Relaxed structures from a DFT study of these cases:
- (cyclopentadienyl)tris(dimethylamido)hafnium adsorbed on a full inhibitor layer of diethyl sulfide (bound by Et2S → C4H9S* + ½ H2; 2.7 per nm²) on bare Cu(111)
- the reaction HfCp(NMe2)3 → C11H22HfN3* + H* (by C-H scission; HfCp(NMe2)3 = (cyclopentadienyl)tris(dimethylamido)hafnium) at a full inhibitor layer of diethyl sulfide (bound by Et2S → C4H9S* + ½ H2; 2.7 per nm²) on bare Cu(111)
- the reaction [C4H9S]* + HfCp(NMe2)3 → NMe2* + [C4H9S]Hf(C5H5)(NMe2)2* (HfCp(NMe2)3 = (cyclopentadienyl)tris(dimethylamido)hafnium) at a full inhibitor layer of diethyl sulfide (bound by Et2S → C4H9S* + ½ H2; 2.7 per nm²) on bare Cu(111)
- the reaction HfCp(NMe2)3 → Hf(C5H5)(NMe2)2* + NMe2* (HfCp(NMe2)3 = (cyclopentadienyl)tris(dimethylamido)hafnium) at a full inhibitor layer of diethyl sulfide (bound by Et2S → C4H9S* + ½ H2; 2.7 per nm²) on bare Cu(111)
- (cyclopentadienyl)tris(dimethylamido)hafnium adsorbed on a full inhibitor layer of diethyl sulfide (bound by Et2S → C4H9S* + ½ H2; 2.7 per nm²), less one molecule per cell, on bare Cu(111)
- the reaction HfCp(NMe2)3 → C11H22HfN3* + H* (by C-H scission; HfCp(NMe2)3 = (cyclopentadienyl)tris(dimethylamido)hafnium) at a full inhibitor layer of diethyl sulfide (bound by Et2S → C4H9S* + ½ H2; 2.7 per nm²), less one molecule per cell, on bare Cu(111)
- the reaction HfCp(NMe2)3 → Hf(C5H5)(NMe2)2* + NMe2* (HfCp(NMe2)3 = (cyclopentadienyl)tris(dimethylamido)hafnium) at a full inhibitor layer of diethyl sulfide (bound by Et2S → C4H9S* + ½ H2; 2.7 per nm²), less one molecule per cell, on bare Cu(111)
- the reaction [C4H9S]* + HfCp(NMe2)3 → NMe2* + [C4H9S]Hf(C5H5)(NMe2)2* (HfCp(NMe2)3 = (cyclopentadienyl)tris(dimethylamido)hafnium) at a full inhibitor layer of diethyl sulfide (bound by Et2S → C4H9S* + ½ H2; 2.7 per nm²), less one molecule per cell, on bare Cu(111)

They can include metastable forms and reference structures, such as a clean host or a free molecule. Learned potentials proposed many of the starting structures, and made any amorphous part.

A slab (C16Cu108H36S4), relaxed in r2SCAN+rVV10 with the first 54 atoms held:
164
Lattice="13.0813 0 0 -6.5407 11.3288 0 0 0 25" pbc="T T F"
Cu 2.907 0 6
Cu 7.267 0 6
Cu 11.628 0 6
Cu 0.727 1.259 6
Cu 5.087 1.259 6
Cu 9.448 1.259 6
Cu -1.454 2.518 6
Cu 2.907 2.518 6
Cu 7.267 2.518 6
Cu 0.727 3.776 6
Cu 5.087 3.776 6
Cu 9.448 3.776 6
Cu -1.454 5.035 6
Cu 2.907 5.035 6
Cu 7.267 5.035 6
Cu -3.634 6.294 6
Cu 0.727 6.294 6
Cu 5.087 6.294 6
Cu -1.454 7.553 6
Cu 2.907 7.553 6
Cu 7.267 7.553 6
Cu -3.634 8.811 6
Cu 0.727 8.811 6
Cu 5.087 8.811 6
Cu -5.814 10.07 6
Cu -1.453 10.07 6
Cu 2.907 10.07 6
Cu 1.454 0 8.056
Cu 5.814 0 8.056
Cu 10.174 0 8.056
Cu -0.727 1.259 8.056
Cu 3.634 1.259 8.056
Cu 7.994 1.259 8.056
Cu 1.454 2.518 8.056
Cu 5.814 2.518 8.056
Cu 10.174 2.518 8.056
Cu -0.727 3.776 8.056
Cu 3.634 3.776 8.056
Cu 7.994 3.776 8.056
Cu -2.907 5.035 8.056
Cu 1.454 5.035 8.056
Cu 5.814 5.035 8.056
Cu -0.727 6.294 8.056
Cu 3.634 6.294 8.056
Cu 7.994 6.294 8.056
Cu -2.907 7.553 8.056
Cu 1.454 7.553 8.056
Cu 5.814 7.553 8.056
Cu -5.087 8.811 8.056
Cu -0.727 8.811 8.056
Cu 3.634 8.811 8.056
Cu -2.907 10.07 8.056
Cu 1.454 10.07 8.056
Cu 5.814 10.07 8.056
Cu 6.536 1.238 10.069
Cu 10.903 1.237 10.106
Cu 2.185 1.264 10.097
Cu 0.002 2.527 10.109
Cu 4.339 2.5 10.092
Cu 8.724 2.516 10.092
Cu 2.166 3.758 10.139
Cu 6.545 3.777 10.096
Cu 10.869 3.766 10.103
Cu -0.002 5.001 10.107
Cu 4.35 5.021 10.08
Cu 8.708 4.999 10.144
Cu -2.175 6.297 10.113
Cu 2.168 6.288 10.078
Cu 6.546 6.262 10.112
Cu -0.019 7.543 10.114
Cu 4.35 7.545 10.075
Cu 8.712 7.529 10.081
Cu -2.171 8.801 10.144
Cu 2.173 8.823 10.125
Cu 6.526 8.799 10.076
Cu -0.024 10.047 10.126
Cu -4.365 10.055 10.068
Cu 4.339 10.071 10.143
Cu -2.178 11.302 10.096
Cu 2.182 11.301 10.11
Cu 6.516 11.319 10.096
Cu 0.736 1.234 12.086
Cu 5.103 1.253 12.102
Cu 9.425 1.258 12.084
Cu -1.446 2.514 12.092
Cu 7.236 2.475 12.068
Cu 5.081 3.772 12.076
Cu -1.473 5.015 12.096
Cu 2.924 5.069 12.105
Cu 0.742 6.27 12.085
Cu 5.066 6.294 12.118
Cu 9.429 6.294 12.105
Cu 2.907 7.538 12.113
Cu 7.251 7.551 12.117
Cu -3.686 8.784 12.086
Cu 0.72 8.785 12.146
Cu 5.099 8.761 12.093
Cu 7.261 10.044 12.093
Cu -3.667 11.309 12.08
Cu 0.716 11.324 12.104
Cu 11.667 0.003 12.211
Cu 2.948 2.466 12.208
Cu 7.214 5.034 12.238
Cu -1.498 10.122 12.249
Cu 9.461 3.734 12.283
Cu 0.708 3.778 12.281
Cu -1.489 7.485 12.252
Cu 2.874 10.046 12.306
C -1.651 9.919 14.249
S 2.796 3.282 14.326
C 1.031 3.62 14.268
C 9.087 3.605 14.255
S -0.848 8.311 14.311
C 3.207 10.162 14.287
S 7.716 4.782 14.449
S 4.604 11.317 14.42
H 8.674 2.622 14.503
H -3.649 9.08 14.487
H 0.517 2.711 14.601
H 3.608 9.186 14.585
H -3.57 10.827 14.609
H 6.224 2.931 14.68
H -0.996 10.639 14.75
H -0.391 5.091 14.85
H 1.261 5.694 14.838
H 6.103 9.488 14.784
H 8.178 0.211 14.882
H -2.468 4.958 14.946
C -3.039 9.909 14.87
H 11.063 3.252 15.026
C 0.638 4.831 15.093
H 1.255 9.837 15.111
C 10.241 3.958 15.177
C 2.055 10.576 15.188
C 6.435 3.804 15.31
H 5.544 4.438 15.298
C 5.859 10.384 15.366
H -6.338 11.029 15.356
H 2.325 1.26 15.497
H 4.047 1.644 15.48
C 3.051 2.059 15.665
H -0.974 6.577 15.942
H -2.373 7.641 16.048
C -1.284 7.618 15.965
H -3.023 9.836 15.967
H 9.957 3.943 16.238
H 0.704 4.665 16.177
H 2.354 10.659 16.243
H 7.743 2.776 16.695
C 6.85 3.404 16.713
H 4.524 9.399 16.752
C 5.402 10.047 16.773
H 0.49 8.306 16.987
C 2.921 2.654 17.054
C -0.595 8.384 17.076
H -0.856 9.444 17.051
H 6.052 2.83 17.192
H 1.904 3.004 17.235
H 3.599 3.498 17.188
H 7.061 4.28 17.329
H 6.197 9.518 17.305
H 5.149 10.947 17.337
H 3.154 1.9 17.811
H -0.892 7.984 18.05

A slab (C27Cu108H59HfN3S4), relaxed in r2SCAN+rVV10 with the first 54 atoms held:
202
Lattice="13.0813 0 0 -6.5407 11.3288 0 0 0 30" pbc="T T F"
Cu 2.907 0 6
Cu 7.267 0 6
Cu 11.628 0 6
Cu 0.727 1.259 6
Cu 5.087 1.259 6
Cu 9.448 1.259 6
Cu -1.454 2.518 6
Cu 2.907 2.518 6
Cu 7.267 2.518 6
Cu 0.727 3.776 6
Cu 5.087 3.776 6
Cu 9.448 3.776 6
Cu -1.454 5.035 6
Cu 2.907 5.035 6
Cu 7.267 5.035 6
Cu -3.634 6.294 6
Cu 0.727 6.294 6
Cu 5.087 6.294 6
Cu -1.454 7.553 6
Cu 2.907 7.553 6
Cu 7.267 7.553 6
Cu -3.634 8.811 6
Cu 0.727 8.811 6
Cu 5.087 8.811 6
Cu -5.814 10.07 6
Cu -1.453 10.07 6
Cu 2.907 10.07 6
Cu 1.454 0 8.056
Cu 5.814 0 8.056
Cu 10.174 0 8.056
Cu -0.727 1.259 8.056
Cu 3.634 1.259 8.056
Cu 7.994 1.259 8.056
Cu 1.454 2.518 8.056
Cu 5.814 2.518 8.056
Cu 10.174 2.518 8.056
Cu -0.727 3.776 8.056
Cu 3.634 3.776 8.056
Cu 7.994 3.776 8.056
Cu -2.907 5.035 8.056
Cu 1.454 5.035 8.056
Cu 5.814 5.035 8.056
Cu -0.727 6.294 8.056
Cu 3.634 6.294 8.056
Cu 7.994 6.294 8.056
Cu -2.907 7.553 8.056
Cu 1.454 7.553 8.056
Cu 5.814 7.553 8.056
Cu -5.087 8.811 8.056
Cu -0.727 8.811 8.056
Cu 3.634 8.811 8.056
Cu -2.907 10.07 8.056
Cu 1.454 10.07 8.056
Cu 5.814 10.07 8.056
Cu 0.005 0.027 10.073
Cu 6.549 1.233 10.067
Cu 2.167 1.255 10.102
Cu 10.874 1.254 10.089
Cu 0.002 2.529 10.142
Cu 4.338 2.495 10.088
Cu 2.154 3.748 10.139
Cu 6.542 3.758 10.064
Cu 10.854 3.767 10.118
Cu -0.019 5.004 10.1
Cu 4.355 5.021 10.065
Cu 8.711 4.985 10.109
Cu -2.186 6.299 10.095
Cu 2.162 6.277 10.072
Cu 6.557 6.303 10.124
Cu -0.032 7.546 10.081
Cu 4.358 7.534 10.071
Cu 8.714 7.554 10.124
Cu 2.17 8.804 10.1
Cu 6.534 8.787 10.095
Cu -4.356 10.045 10.085
Cu -0.02 10.04 10.115
Cu 4.351 10.056 10.074
Cu -2.163 11.295 10.104
Cu 8.747 2.495 10.173
Cu -2.204 8.817 10.226
Cu 2.203 11.3 10.153
Cu 11.638 0.017 12.035
Cu 7.214 10.121 12.022
Cu 5.106 1.25 12.084
Cu 7.241 2.482 12.072
Cu 11.569 2.526 12.093
Cu 5.083 3.774 12.067
Cu -1.514 4.993 12.104
Cu 2.934 5.025 12.093
Cu 7.223 5.016 12.104
Cu 9.419 6.22 12.056
Cu 0.729 6.277 12.06
Cu 5.082 6.271 12.128
Cu 2.919 7.472 12.087
Cu 0.75 8.761 12.106
Cu 5.066 8.774 12.085
Cu -3.618 11.3 12.06
Cu 0.732 11.314 12.097
Cu 0.699 1.252 12.206
Cu 2.976 2.487 12.177
Cu -1.529 7.463 12.182
Cu 2.927 9.946 12.217
Cu 9.468 1.201 12.285
Cu 0.684 3.866 12.276
Cu 7.227 7.524 12.265
Cu -3.727 8.834 12.274
Cu -1.428 10.131 12.332
Cu 9.333 3.757 12.497
N 8.187 8.323 13.876
H 5.947 3.307 13.97
S 1.673 2.144 14.113
S -0.562 8.149 14.096
C 3.593 9.854 14.129
H -3.681 6.64 14.204
H 4.682 9.772 14.218
H 7 10.066 14.165
C 0.954 3.753 14.301
C -1.017 9.859 14.332
S 9.758 0.255 14.488
C 9.041 3.615 14.533
H 2.876 4.669 14.687
C 7.378 9.192 14.716
H -0.127 10.38 14.695
H 12.08 0.7 14.824
H 5.547 1.19 14.806
H 8.971 2.548 14.761
H -0.024 3.643 14.779
H -1.936 3.877 14.815
H 1.53 5.785 14.782
C 8.78 7.349 14.766
H 3.172 7.864 14.808
H -3.115 9.672 14.784
H 7.27 1.334 15.034
C 1.835 4.762 15.023
H 1.829 8.976 15.011
C 6.152 3.192 15.053
H 6.505 8.655 15.127
C 2.912 8.893 15.085
C -2.212 10.089 15.229
C 10.222 4.207 15.294
S 7.543 4.311 15.339
H -2.846 5.295 15.265
H 8.014 6.779 15.302
H -2.37 11.162 15.34
H 2.072 0.231 15.419
C 6.311 1.727 15.374
H -0.567 6.163 15.37
C 11.204 0.801 15.473
H -3.667 7.83 15.529
H 11.05 1.867 15.647
H 5.315 3.662 15.576
H -5.125 9.57 15.577
C 1.788 1.238 15.721
C -0.732 7.198 15.675
H -1.78 7.294 15.959
H 0.773 1.198 16.121
H 1.813 4.657 16.117
H 3.195 9.053 16.136
H 4.654 5.94 16.152
H -2.089 9.674 16.244
H 3.732 2.028 16.25
H 6.185 1.499 16.433
H 10.252 3.903 16.355
H 6.239 6.617 16.499
H 1.232 7.381 16.569
H 5.051 10.314 16.587
C 2.765 1.831 16.717
C 11.359 0.035 16.775
C 0.196 7.639 16.787
H 0.146 8.72 16.941
C 5.309 6.273 16.969
H 2.389 2.768 17.125
H 8.315 1.688 17.336
H 10.445 0.079 17.373
H 12.175 0.453 17.372
H 4.844 7.146 17.447
H 2.925 1.138 17.55
H -0.087 7.153 17.726
H 3.573 4.516 17.799
H -4.721 8.49 17.753
Hf 7.498 4.723 17.88
N 5.552 5.199 17.933
H -2.65 7.276 17.858
H -2.634 5.538 18.137
C 8.14 2.309 18.203
N 8.535 6.439 18.214
C -3.113 6.47 18.442
H 6.887 7.746 18.396
C 7.973 7.753 18.471
H 5.966 2.036 18.605
H 10.157 3.167 18.596
C 4.319 4.784 18.557
C 6.91 2.485 18.877
C 9.115 3.094 18.87
H 4.477 3.92 19.202
H 3.889 5.595 19.162
H -2.875 6.658 19.5
H 8.239 8.103 19.479
C 7.119 3.396 19.942
C 8.487 3.765 19.944
H 6.371 3.747 20.637
H 8.961 4.45 20.63

A slab (C27Cu108H59HfN3S4), relaxed in r2SCAN+rVV10 with the first 54 atoms held:
202
Lattice="13.0813 0 0 -6.5407 11.3288 0 0 0 30" pbc="T T F"
Cu 2.907 0 6
Cu 7.267 0 6
Cu 11.628 0 6
Cu 0.727 1.259 6
Cu 5.087 1.259 6
Cu 9.448 1.259 6
Cu -1.454 2.518 6
Cu 2.907 2.518 6
Cu 7.267 2.518 6
Cu 0.727 3.776 6
Cu 5.087 3.776 6
Cu 9.448 3.776 6
Cu -1.454 5.035 6
Cu 2.907 5.035 6
Cu 7.267 5.035 6
Cu -3.634 6.294 6
Cu 0.727 6.294 6
Cu 5.087 6.294 6
Cu -1.454 7.553 6
Cu 2.907 7.553 6
Cu 7.267 7.553 6
Cu -3.634 8.811 6
Cu 0.727 8.811 6
Cu 5.087 8.811 6
Cu -5.814 10.07 6
Cu -1.453 10.07 6
Cu 2.907 10.07 6
Cu 1.454 0 8.056
Cu 5.814 0 8.056
Cu 10.174 0 8.056
Cu -0.727 1.259 8.056
Cu 3.634 1.259 8.056
Cu 7.994 1.259 8.056
Cu 1.454 2.518 8.056
Cu 5.814 2.518 8.056
Cu 10.174 2.518 8.056
Cu -0.727 3.776 8.056
Cu 3.634 3.776 8.056
Cu 7.994 3.776 8.056
Cu -2.907 5.035 8.056
Cu 1.454 5.035 8.056
Cu 5.814 5.035 8.056
Cu -0.727 6.294 8.056
Cu 3.634 6.294 8.056
Cu 7.994 6.294 8.056
Cu -2.907 7.553 8.056
Cu 1.454 7.553 8.056
Cu 5.814 7.553 8.056
Cu -5.087 8.811 8.056
Cu -0.727 8.811 8.056
Cu 3.634 8.811 8.056
Cu -2.907 10.07 8.056
Cu 1.454 10.07 8.056
Cu 5.814 10.07 8.056
Cu 6.531 11.321 10.048
Cu 6.536 1.24 10.064
Cu 10.888 1.249 10.07
Cu 2.175 1.264 10.094
Cu -0.005 2.537 10.107
Cu 4.324 2.511 10.108
Cu 8.722 2.528 10.107
Cu 2.16 3.745 10.142
Cu 6.53 3.769 10.071
Cu 10.859 3.757 10.126
Cu -0.001 5.001 10.087
Cu 4.362 5.03 10.073
Cu 8.715 4.991 10.111
Cu -2.176 6.289 10.074
Cu 2.178 6.276 10.063
Cu 6.568 6.312 10.133
Cu -0.009 7.541 10.082
Cu 4.372 7.547 10.085
Cu 8.711 7.552 10.119
Cu 2.175 8.811 10.127
Cu 6.521 8.782 10.135
Cu -4.361 10.037 10.087
Cu -0.002 10.036 10.108
Cu 4.354 10.034 10.128
Cu -2.174 11.306 10.085
Cu 2.179 11.303 10.108
Cu -2.198 8.818 10.178
Cu 9.478 6.209 12.037
Cu 7.22 10.124 12.042
Cu 7.252 0.024 12.103
Cu 11.627 0.029 12.074
Cu 0.7 1.243 12.077
Cu 5.085 1.276 12.079
Cu 9.44 1.268 12.092
Cu 7.249 2.511 12.074
Cu 11.611 2.498 12.107
Cu 5.092 3.772 12.109
Cu -1.457 5.001 12.084
Cu 2.945 5.027 12.089
Cu 7.256 5.003 12.122
Cu 0.749 6.239 12.061
Cu 5.111 6.252 12.108
Cu -1.462 7.49 12.131
Cu 2.919 7.484 12.071
Cu -3.649 11.315 12.059
Cu 0.757 8.714 12.155
Cu 5.072 8.749 12.242
Cu -1.432 10.129 12.205
Cu 2.876 10.1 12.205
Cu 2.922 2.464 12.26
Cu 0.716 3.791 12.286
Cu 7.291 7.533 12.297
Cu -3.64 8.813 12.252
Cu 9.421 3.744 12.515
N -4.677 8.229 13.878
H 9.31 6.333 14.076
C -0.703 10.253 14.102
C 4.722 8.755 14.216
H 0.264 10.763 14.246
H 7.17 2.179 14.278
C 1.01 3.783 14.27
S -0.366 8.505 14.275
H -5.617 10.082 14.276
S 3.186 9.7 14.43
S 2.511 2.78 14.534
H 11.205 0.231 14.64
H 0.211 3.139 14.645
C 9.456 3.609 14.563
H 5.489 9.447 14.56
H -1.536 3.9 14.739
H 1.903 5.698 14.74
H 3.985 6.773 14.741
C -4.053 7.201 14.688
H 0.945 1.005 14.752
H 9.493 2.538 14.788
C -5.171 9.229 14.804
H 4.671 0.537 14.895
H 0.151 5.654 14.86
H 5.718 6.996 14.922
H -2.702 10.311 14.862
H 9.564 0.605 15.136
C 1.06 5.078 15.058
H -2.417 5.354 15.127
C 4.748 7.492 15.057
C -1.744 10.791 15.061
C -2.434 4.269 15.237
H -3.139 7.568 15.183
C 3.821 11.198 15.244
C 6.925 2.553 15.288
H 5.869 2.828 15.26
H 2.528 0.57 15.387
C 1.77 1.35 15.388
S 7.865 4.11 15.391
H -4.364 9.625 15.44
H 8.335 6.836 15.464
H 7.158 8.803 15.489
H 1.255 7.642 15.844
H 6.896 0.536 16.024
C 0.385 8.288 15.965
H 1.144 4.918 16.145
H 4.599 7.698 16.128
H -1.492 10.637 16.123
H 0.75 9.28 16.243
H 10.735 4.032 16.307
C 7.234 1.519 16.354
H 8.304 1.45 16.546
H 4.49 4.091 16.559
H 5.604 5.457 16.594
H -0.981 6.757 16.645
C 4.21 10.969 16.693
C 1.3 1.678 16.793
H 0.544 2.467 16.784
H 4.95 10.168 16.769
C -0.607 7.731 16.969
H 11.202 0.543 17.118
H -1.464 8.396 17.084
C 4.993 4.799 17.23
H 0.855 0.792 17.256
H 6.728 1.754 17.29
H 3.345 10.69 17.299
H 2.131 2.013 17.419
H -4.218 8.324 17.379
H 4.225 5.43 17.697
H 6.445 8.405 17.694
H 9.924 2.428 17.773
H -3.328 6.86 17.755
H -0.133 7.602 17.949
Hf 7.694 4.706 17.953
N 7.666 6.731 18.064
C -4.17 7.478 18.075
N 5.807 4.112 18.232
H 4.564 2.425 18.382
C 6.56 7.594 18.426
C 9.495 3.045 18.547
H -2.293 4.86 18.495
H 5.623 7.042 18.47
C 9.954 4.331 18.932
C 5.015 3.2 19.019
H -3.947 7.877 19.077
H 7.816 1.805 19.309
C 8.393 2.715 19.363
H 6.729 8.059 19.409
H 4.191 3.724 19.522
H 5.624 2.709 19.777
C 9.129 4.797 19.979
C 8.153 3.804 20.235
H 9.211 5.751 20.476
H 7.365 3.87 20.971

A slab (C16Cu108H36S4), relaxed in r2SCAN+rVV10 with the first 54 atoms held:
164
Lattice="13.0813 0 0 -6.5407 11.3288 0 0 0 25" pbc="T T F"
Cu 2.907 0 6
Cu 7.267 0 6
Cu 11.628 0 6
Cu 0.727 1.259 6
Cu 5.087 1.259 6
Cu 9.448 1.259 6
Cu -1.454 2.518 6
Cu 2.907 2.518 6
Cu 7.267 2.518 6
Cu 0.727 3.776 6
Cu 5.087 3.776 6
Cu 9.448 3.776 6
Cu -1.454 5.035 6
Cu 2.907 5.035 6
Cu 7.267 5.035 6
Cu -3.634 6.294 6
Cu 0.727 6.294 6
Cu 5.087 6.294 6
Cu -1.454 7.553 6
Cu 2.907 7.553 6
Cu 7.267 7.553 6
Cu -3.634 8.811 6
Cu 0.727 8.811 6
Cu 5.087 8.811 6
Cu -5.814 10.07 6
Cu -1.453 10.07 6
Cu 2.907 10.07 6
Cu 1.454 0 8.056
Cu 5.814 0 8.056
Cu 10.174 0 8.056
Cu -0.727 1.259 8.056
Cu 3.634 1.259 8.056
Cu 7.994 1.259 8.056
Cu 1.454 2.518 8.056
Cu 5.814 2.518 8.056
Cu 10.174 2.518 8.056
Cu -0.727 3.776 8.056
Cu 3.634 3.776 8.056
Cu 7.994 3.776 8.056
Cu -2.907 5.035 8.056
Cu 1.454 5.035 8.056
Cu 5.814 5.035 8.056
Cu -0.727 6.294 8.056
Cu 3.634 6.294 8.056
Cu 7.994 6.294 8.056
Cu -2.907 7.553 8.056
Cu 1.454 7.553 8.056
Cu 5.814 7.553 8.056
Cu -5.087 8.811 8.056
Cu -0.727 8.811 8.056
Cu 3.634 8.811 8.056
Cu -2.907 10.07 8.056
Cu 1.454 10.07 8.056
Cu 5.814 10.07 8.056
Cu 6.532 1.24 10.066
Cu 10.891 1.247 10.077
Cu 2.178 1.258 10.096
Cu -0.003 2.529 10.107
Cu 4.324 2.503 10.108
Cu 8.721 2.524 10.093
Cu 2.157 3.745 10.148
Cu 6.538 3.78 10.097
Cu 10.868 3.764 10.114
Cu -0.005 5 10.094
Cu 4.352 5.026 10.077
Cu -2.176 6.291 10.105
Cu 2.174 6.279 10.071
Cu 6.547 6.267 10.116
Cu -0.011 7.539 10.1
Cu 8.716 7.536 10.083
Cu 4.375 7.56 10.107
Cu -2.163 8.816 10.145
Cu 2.171 8.809 10.135
Cu 6.514 8.796 10.099
Cu -4.37 10.046 10.077
Cu -0.006 10.04 10.126
Cu 4.349 10.036 10.128
Cu -2.178 11.305 10.094
Cu 2.178 11.3 10.119
Cu 6.535 11.306 10.067
Cu 8.71 5.004 10.152
Cu 7.254 0.021 12.111
Cu 11.639 0.023 12.075
Cu 0.699 1.217 12.07
Cu 5.077 1.276 12.096
Cu 9.444 1.26 12.101
Cu 7.237 2.489 12.063
Cu 11.622 2.494 12.112
Cu 5.057 3.766 12.095
Cu -1.468 5.028 12.103
Cu 2.926 5.031 12.103
Cu 0.743 6.245 12.07
Cu -3.625 6.309 12.113
Cu 5.072 6.269 12.108
Cu 2.922 7.499 12.093
Cu 7.289 7.544 12.105
Cu -3.651 8.805 12.123
Cu 7.27 10.055 12.11
Cu -3.665 11.293 12.078
Cu 7.224 5.033 12.234
Cu -1.476 7.522 12.196
Cu 0.757 8.735 12.173
Cu 2.894 10.089 12.223
Cu -1.475 10.151 12.236
Cu 2.898 2.458 12.256
Cu 9.463 3.741 12.299
Cu 0.687 3.785 12.282
Cu 5.139 8.779 12.278
S -0.364 8.555 14.214
C -0.828 10.284 14.156
C 0.881 3.71 14.273
C 9.106 3.676 14.276
C 5.06 9.116 14.259
H 0.101 10.854 14.309
S 3.347 9.697 14.422
S 2.319 2.609 14.488
H 8.699 2.693 14.533
S 7.708 4.827 14.454
H 5.691 9.976 14.51
H 0.598 0.964 14.557
H 6.279 2.923 14.621
H 10.709 0.587 14.749
H 0.035 3.14 14.666
H 1.935 5.551 14.726
H -2.395 5.009 14.941
H 0.182 5.64 14.853
H 4.714 7.087 14.943
H 2.168 0.288 14.959
H 4.421 0.421 15.034
H 6.393 7.612 15.022
H 11.054 3.293 15.081
C 1.047 5 15.051
H -2.771 10.101 15.088
H 9.028 0.399 15.246
C 1.501 1.125 15.163
C 10.259 4.036 15.2
H 5.51 4.398 15.193
C 5.36 7.938 15.175
C -1.86 10.697 15.188
C 6.426 3.805 15.257
C 3.483 11.281 15.325
H 1.283 7.601 15.681
C 0.431 8.255 15.864
H 1.12 4.838 16.136
H 5.228 8.185 16.237
H 0.824 9.231 16.162
H -1.49 10.596 16.217
H 9.963 4.062 16.258
H -0.953 6.733 16.531
C 1.183 1.267 16.639
H 7.706 2.855 16.719
C 6.774 3.424 16.682
H 0.524 2.119 16.822
H 4.902 10.626 16.817
C 3.927 11.113 16.765
C -0.541 7.682 16.876
H 0.679 0.367 17
H 5.983 2.797 17.1
H -1.376 8.359 17.056
H 10.556 0.762 17.246
H 2.094 1.408 17.224
H 6.888 4.306 17.314
H 3.217 10.511 17.333
H -0.033 7.502 17.828
